Relaxed structures from a DFT study of the aqueous cleavage of the Si-N bond of Si(CH3)2(NH2)-NHSiH3 (a cluster model of SiCN) by HF with H3O⁺; 3 further explicit waters, its parts already together

They can include metastable forms and fragments. Learned potentials proposed many of the starting structures.

The reactants' complex (2 C, 1 F, 22 H, 2 N, 4 O and 2 Si atoms, charge +1, singlet), relaxed in B3LYP-D4 in a continuum of water:
33
pbc="F F F"
C 3.028 -0.084 -0.18
Si 1.475 -0.041 0.82
C 1.677 -0.169 2.652
N 0.602 -1.61 0.339
N 0.43 1.233 0.369
Si -0.697 2.168 1.293
F -2.685 1.505 -1.653
O -2.571 -0.855 -1.26
O -0.113 1.516 -2.616
O -0.12 -1.204 -2.405
O -2.115 -1.529 1.363
H 3.596 -1.008 0.017
H 2.8 -0.04 -1.257
H 3.668 0.777 0.073
H 0.703 -0.249 3.16
H 2.269 -1.064 2.904
H 2.202 0.715 3.047
H 0.419 -1.624 -0.686
H -0.326 -1.687 0.8
H 0.394 1.42 -0.64
H -0.099 2.516 2.605
H -1.973 1.453 1.569
H -1.007 3.406 0.54
H 0.068 2.035 -3.414
H -1.722 -1.114 -1.7
H -2.455 -1.079 -0.304
H -2.657 0.483 -1.446
H -0.013 -0.246 -2.63
H -1.058 1.673 -2.4
H 1.134 -2.458 0.569
H 0.04 -1.701 -3.221
H -2.579 -2.313 1.696
H -2.317 -0.823 1.998

The products' complex (2 C, 1 F, 22 H, 2 N, 4 O and 2 Si atoms, charge +1, singlet), relaxed in B3LYP-D4 in a continuum of water:
33
pbc="F F F"
C -1.074 -1.627 -0.992
Si 0.566 -1.585 -0.085
C 1.246 -3.13 0.727
N 1.507 -2.125 -1.842
N -1.658 1.35 1.527
Si -3.229 1.238 0.6
F -0.156 -0.946 1.409
O 0.09 3.168 0.32
O 1.79 1.619 1.85
O 0.701 1.751 -1.908
O 1.547 -0.218 -0.213
H -1.925 -1.69 -0.297
H -1.139 -2.478 -1.688
H -1.193 -0.707 -1.59
H 2.342 -3.051 0.829
H 1.041 -4.021 0.111
H 0.822 -3.296 1.728
H 2.522 -2.193 -1.722
H 1.188 -3.028 -2.204
H -1.099 0.465 1.496
H -2.843 1.169 -0.819
H -3.907 0.018 1.074
H -3.973 2.469 0.93
H 1.596 0.361 0.585
H 1.289 2.332 1.394
H -1.039 2.103 1.131
H -0.071 4.115 0.194
H 2.701 1.943 1.903
H 1.349 -1.437 -2.585
H 0.299 2.786 -0.573
H 1.064 0.995 -1.381
H -1.801 1.571 2.522
H 1.448 2.08 -2.43

An intermediate (2 C, 1 F, 22 H, 2 N, 4 O and 2 Si atoms, charge +1, singlet), relaxed in B3LYP-D4 in a continuum of water:
33
pbc="F F F"
C 2.8 -0.586 1.015
Si 1.005 -0.373 0.56
C -0.005 -1.703 -0.264
N 0.4 -0.863 2.37
N 1.453 0.485 -1.247
Si 2.048 2.18 -1.248
F 0.277 1.095 0.873
O -3.68 -0.299 0.226
O -0.96 0.556 -2.948
O -2.482 -0.732 2.656
O -2.082 1.722 -0.693
H 3.117 0.246 1.666
H 3.474 -0.614 0.147
H 2.933 -1.517 1.588
H -1.007 -1.304 -0.492
H -0.133 -2.582 0.386
H 0.448 -2.03 -1.212
H 0.783 -0.239 3.087
H -0.635 -0.831 2.468
H 2.13 -0.137 -1.705
H 2.834 2.402 -2.483
H 2.901 2.377 -0.059
H 0.865 3.061 -1.22
H -1.708 1.361 -1.529
H -2.938 -0.626 1.784
H -1.334 1.699 -0.072
H -3.53 -1.05 -0.369
H -0.919 1.063 -3.775
H 0.692 -1.812 2.626
H 0.608 0.439 -1.847
H -3.12 0.432 -0.142
H -2.867 -1.531 3.046
H -1.366 -0.291 -3.192

An intermediate (2 C, 1 F, 22 H, 2 N, 4 O and 2 Si atoms, charge +1, singlet), relaxed in B3LYP-D4 in a continuum of water:
33
pbc="F F F"
C -0.967 -1.425 0.585
Si 0.442 -0.34 1.185
C 1.217 -0.644 2.862
N -0.942 0.915 2.065
N 0.973 1.076 0.23
Si 2.566 1.147 -0.505
F 1.651 -1.293 0.278
O -0.732 -0.7 -3.21
O -0.82 1.353 -1.73
O -2.958 1.42 -0.246
O 1.124 -2.341 -2.155
H -1.29 -1.1 -0.417
H -1.846 -1.392 1.245
H -0.638 -2.471 0.499
H 2.034 -1.378 2.817
H 0.46 -1.011 3.576
H 1.622 0.297 3.272
H -0.534 1.741 2.513
H -1.46 0.418 2.796
H 0.733 1.978 0.649
H 2.799 2.577 -0.837
H 3.66 0.705 0.393
H 2.614 0.369 -1.762
H 1.328 -1.997 -1.256
H -1.703 1.372 -1.232
H -0.443 -0.483 -4.11
H -1.642 1.247 1.388
H -0.797 0.516 -2.348
H -0.094 1.224 -1
H -3.506 0.62 -0.289
H -3.57 2.157 -0.402
H -0.044 -1.325 -2.847
H 0.764 -3.229 -2.009
